Relaxed structures: F-43m InP(111)A on R-3m Bi2Se3(0001)

4 cells of InP(111)A on 4 of Bi2Se3(0001), with [1-10] along [1-210]; the film is strained by −0.4% and −0.4% in the plane and +0.3% along its normal. The learned potential PET-MAD placed the film on the substrate, for up to three pairs of terminations. DFT then relaxed up to 6 Å on each side of the interface, with the rest of the substrate held and the rest of the film rigid, and the same atoms of each slab alone.

The interface (24 Bi, 28 In, 28 P and 36 Se atoms), relaxed in r2SCAN+rVV10:
116
Lattice="8.2951 0 0 -4.1476 7.1838 0 0 0 64" pbc="T T F"
Se 0.008 0.007 6.644
Se 4.156 0.007 6.644
Se -2.066 3.599 6.644
Se 2.082 3.599 6.644
Bi 2.08 1.204 8.183
Bi 6.228 1.204 8.183
Bi 0.006 4.795 8.183
Bi 4.154 4.795 8.183
Se 0.005 2.398 10.119
Se 4.153 2.398 10.119
Se -2.069 5.99 10.119
Se 2.079 5.99 10.119
Bi 0 0 12.038
Bi 4.148 0 12.038
Bi -2.074 3.592 12.038
Bi 2.074 3.592 12.038
Se 2.074 1.197 13.597
Se 6.221 1.197 13.597
Se 0 4.789 13.597
Se 4.148 4.789 13.597
Se 0 2.395 16.344
Se 4.148 2.395 16.344
Se -2.074 5.986 16.344
Se 2.074 5.986 16.344
Bi 0 0 17.902
Bi 4.148 0 17.902
Bi -2.074 3.592 17.902
Bi 2.074 3.592 17.902
Se 2.074 1.197 19.838
Se 6.221 1.197 19.838
Se 0 4.789 19.838
Se 4.148 4.789 19.838
Bi 0 2.395 21.773
Bi 4.148 2.395 21.773
Bi -2.074 5.986 21.773
Bi 2.074 5.986 21.773
Se 0 0 23.332
Se 4.148 0 23.332
Se -2.074 3.592 23.332
Se 2.074 3.592 23.332
Se 2.074 1.197 26.079
Se 6.221 1.197 26.079
Se 0 4.789 26.079
Se 4.148 4.789 26.079
Bi 0 2.395 27.637
Bi 4.148 2.395 27.637
Bi -2.074 5.986 27.637
Bi 2.074 5.986 27.637
Se 4.179 -0.001 29.505
Se 6.235 3.562 29.505
Se 8.281 0.005 29.72
Se 2.063 3.594 29.652
Bi 6.176 1.22 31.386
Bi 0.039 4.763 31.354
Bi 2.066 1.167 31.681
Bi 4.163 4.803 31.68
Se -0.086 2.421 33.005
Se 2.001 6.042 33.006
Se 3.896 2.534 33.469
P -3 6.514 33.488
Se -1.106 5.415 33.975
In 2.792 3.163 35.837
In -1.423 3.336 35.861
In 0.536 6.725 35.859
In -3.6 6.855 35.971
P 6.739 0.884 36.617
P 0.737 4.349 36.749
P 2.678 0.808 36.784
P 4.774 4.441 36.784
In 6.868 0.809 39.236
In 2.732 0.806 39.318
In 0.669 4.387 39.305
In 4.803 4.392 39.317
P 0.658 2 40.146
P 4.806 2 40.146
P -1.416 5.591 40.146
P 2.732 5.591 40.146
In 0.657 2 42.695
In 4.805 2 42.695
In -1.417 5.592 42.695
In 2.731 5.592 42.695
P -1.416 3.197 43.555
P 2.732 3.197 43.555
P -3.49 6.789 43.555
P 0.658 6.789 43.555
In -1.417 3.197 46.104
In 2.731 3.197 46.104
In -3.49 6.789 46.104
In 0.657 6.789 46.104
P 2.732 0.802 46.964
P 6.879 0.802 46.964
P 0.658 4.394 46.964
P 4.806 4.394 46.964
In 2.731 0.803 49.512
In 6.878 0.803 49.512
In 0.657 4.395 49.512
In 4.805 4.395 49.512
P 0.658 2 50.372
P 4.806 2 50.372
P -1.416 5.591 50.372
P 2.732 5.591 50.372
In 0.661 2.017 52.927
In 4.78 2.018 52.927
In -1.425 5.601 52.913
In 2.722 5.584 52.928
P -1.426 3.183 53.788
P 2.721 3.206 53.761
P -3.517 6.808 53.79
P 0.669 6.809 53.788
In 2.714 3.21 56.321
In -1.436 3.632 56.302
In -3.123 6.577 56.301
In 0.268 6.584 56.3
P 2.716 0.87 57.403
P 0.688 4.374 57.401
P 4.74 4.375 57.41

The strained slab of F-43m InP(111)A alone (28 In and 28 P atoms), relaxed in r2SCAN+rVV10:
56
Lattice="8.2951 0 0 -4.1476 7.1838 0 0 0 38.4" pbc="T T F"
P -1.406 5.58 7.483
In -1.415 3.432 9.085
In -3.261 6.652 9.085
In 0.448 6.661 9.086
P 6.891 0.789 9.681
In 2.72 3.201 10.04
P 2.739 0.773 10.296
P 0.619 4.41 10.313
P 4.833 4.396 10.298
In 6.88 0.795 12.482
In 2.733 0.8 12.817
In 0.663 4.384 12.827
In 4.802 4.383 12.818
P 0.659 1.991 13.6
P 4.807 1.991 13.6
P -1.414 5.583 13.6
P 2.733 5.583 13.6
In 0.659 1.992 16.148
In 4.806 1.992 16.148
In -1.415 5.584 16.148
In 2.732 5.584 16.148
P -1.414 3.189 17.008
P 2.733 3.189 17.008
P -3.488 6.781 17.008
P 0.659 6.781 17.008
In -1.415 3.189 19.557
In 2.732 3.189 19.557
In -3.489 6.781 19.557
In 0.659 6.781 19.557
P 2.733 0.794 20.417
P 6.881 0.794 20.417
P 0.659 4.386 20.417
P 4.807 4.386 20.417
In 2.732 0.795 22.966
In 6.88 0.795 22.966
In 0.659 4.387 22.966
In 4.806 4.387 22.966
P 0.659 1.991 23.826
P 4.807 1.991 23.826
P -1.414 5.583 23.826
P 2.733 5.583 23.826
In 0.663 2.009 26.381
In 4.782 2.01 26.38
In -1.423 5.593 26.366
In 2.724 5.576 26.381
P -1.425 3.175 27.242
P 2.723 3.197 27.214
P -3.516 6.8 27.243
P 0.67 6.801 27.241
In 2.715 3.202 29.774
In -1.435 3.624 29.755
In -3.121 6.569 29.755
In 0.269 6.576 29.754
P 2.718 0.862 30.856
P 0.689 4.365 30.855
P 4.742 4.367 30.863

The interface (24 Bi, 28 In, 28 P and 36 Se atoms), relaxed in r2SCAN+rVV10:
116
Lattice="8.2951 0 0 -4.1476 7.1838 0 0 0 64.8" pbc="T T F"
Se 0.008 0.007 6.741
Se 4.156 0.007 6.741
Se -2.066 3.599 6.741
Se 2.082 3.599 6.741
Bi 2.08 1.204 8.28
Bi 6.228 1.204 8.28
Bi 0.006 4.795 8.28
Bi 4.154 4.795 8.28
Se 0.005 2.398 10.216
Se 4.153 2.398 10.216
Se -2.069 5.99 10.216
Se 2.079 5.99 10.216
Bi 0 0 12.136
Bi 4.148 0 12.136
Bi -2.074 3.592 12.136
Bi 2.074 3.592 12.136
Se 2.074 1.197 13.694
Se 6.221 1.197 13.694
Se 0 4.789 13.694
Se 4.148 4.789 13.694
Se 0 2.395 16.441
Se 4.148 2.395 16.441
Se -2.074 5.986 16.441
Se 2.074 5.986 16.441
Bi 0 0 18
Bi 4.148 0 18
Bi -2.074 3.592 18
Bi 2.074 3.592 18
Se 2.074 1.197 19.935
Se 6.221 1.197 19.935
Se 0 4.789 19.935
Se 4.148 4.789 19.935
Bi 0 2.395 21.871
Bi 4.148 2.395 21.871
Bi -2.074 5.986 21.871
Bi 2.074 5.986 21.871
Se 0 0 23.43
Se 4.148 0 23.43
Se -2.074 3.592 23.43
Se 2.074 3.592 23.43
Se 2.074 1.197 26.176
Se 6.221 1.197 26.176
Se 0 4.789 26.176
Se 4.148 4.789 26.176
Bi 0 2.395 27.735
Bi 4.148 2.395 27.735
Bi -2.074 5.986 27.735
Bi 2.074 5.986 27.735
Se 4.14 0.003 29.684
Se 8.292 0.002 29.686
Se 2.071 3.594 29.661
Se 6.215 3.598 29.684
Bi 2.066 1.155 31.594
Bi 6.215 1.199 31.559
Bi -0.046 4.815 31.592
Bi 4.18 4.816 31.594
Se -0.015 2.397 33.121
Se 4.144 2.397 33.12
Se 2.065 5.998 33.121
Se -2.08 5.99 33.211
In -0.162 2.317 36.089
In 4.254 2.349 36.081
In 2.073 6.191 36.089
P -2.092 3.904 36.298
P -3.863 7.035 36.292
P -0.266 7.067 36.299
P 2.047 3.624 36.375
In 0.009 0.012 38.855
In 4.12 0.02 38.863
In -2.091 3.632 38.862
In 2.056 3.619 38.957
P 6.216 1.218 39.748
P 2.063 1.215 39.778
P -0.024 4.82 39.778
P 4.141 4.815 39.778
In 2.051 1.227 42.316
In 6.199 1.227 42.316
In -0.023 4.819 42.316
In 4.125 4.819 42.316
P -0.022 2.424 43.176
P 4.126 2.424 43.176
P -2.096 6.016 43.176
P 2.052 6.016 43.176
In -0.023 2.425 45.725
In 4.125 2.425 45.725
In -2.096 6.017 45.725
In 2.051 6.017 45.725
P 4.126 0.029 46.585
P 8.273 0.029 46.585
P 2.052 3.621 46.585
P 6.2 3.621 46.585
In 4.125 0.03 49.133
In 8.272 0.03 49.133
In 2.051 3.622 49.133
In 6.199 3.622 49.133
P 2.052 1.227 49.994
P 6.199 1.227 49.994
P -0.022 4.819 49.994
P 4.126 4.819 49.994
In 2.051 1.227 52.542
In 6.199 1.227 52.542
In -0.023 4.819 52.542
In 4.125 4.819 52.542
P -0.026 2.427 53.324
P 4.128 2.425 53.323
P -2.096 6.013 53.321
P 2.051 6.016 53.566
In -0.18 2.517 55.846
In 4.265 2.514 55.849
In -2.099 5.855 55.848
In 2.041 6.025 56.26
P 0.085 0.1 56.784
P 4.005 0.101 56.788
P 2.042 3.501 56.784
P 6.19 3.628 57.007
In 2.04 1.237 58.077

The strained slab of F-43m InP(111)A alone (28 In and 28 P atoms), relaxed in r2SCAN+rVV10:
56
Lattice="8.2951 0 0 -4.1476 7.1838 0 0 0 35.84" pbc="T T F"
In -0.163 2.32 6.985
In 4.295 2.333 6.987
In 2.077 6.199 6.984
P 2.064 3.62 7.144
P -2.085 3.914 7.078
P -3.865 7.044 7.073
P -0.264 7.068 7.077
In 0.014 0.014 9.656
In 4.126 0.018 9.659
In -2.08 3.635 9.66
In 2.066 3.619 9.748
P 6.219 1.221 10.549
P 2.07 1.215 10.571
P -0.014 4.82 10.57
P 4.15 4.817 10.571
In 2.059 1.225 13.112
In 6.207 1.225 13.112
In -0.015 4.817 13.112
In 4.133 4.817 13.112
P -0.014 2.422 13.972
P 4.134 2.422 13.972
P -2.088 6.014 13.972
P 2.06 6.014 13.972
In -0.015 2.422 16.52
In 4.133 2.422 16.52
In -2.089 6.014 16.52
In 2.059 6.014 16.52
P -0.014 0.027 17.38
P 4.134 0.027 17.38
P -2.088 3.619 17.38
P 2.06 3.619 17.38
In -0.015 0.028 19.929
In 4.133 0.028 19.929
In -2.089 3.62 19.929
In 2.059 3.62 19.929
P 2.06 1.224 20.789
P 6.207 1.224 20.789
P -0.014 4.816 20.789
P 4.134 4.816 20.789
In 2.059 1.225 23.338
In 6.207 1.225 23.338
In -0.015 4.817 23.338
In 4.133 4.817 23.338
P -0.018 2.424 24.119
P 4.135 2.423 24.119
P -2.088 6.011 24.116
P 2.059 6.014 24.361
In -0.173 2.515 26.642
In 4.273 2.512 26.645
In -2.091 5.852 26.644
In 2.049 6.023 27.055
P 0.092 0.098 27.579
P 4.013 0.098 27.584
P 2.05 3.499 27.579
P 6.198 3.625 27.802
In 2.048 1.234 28.872
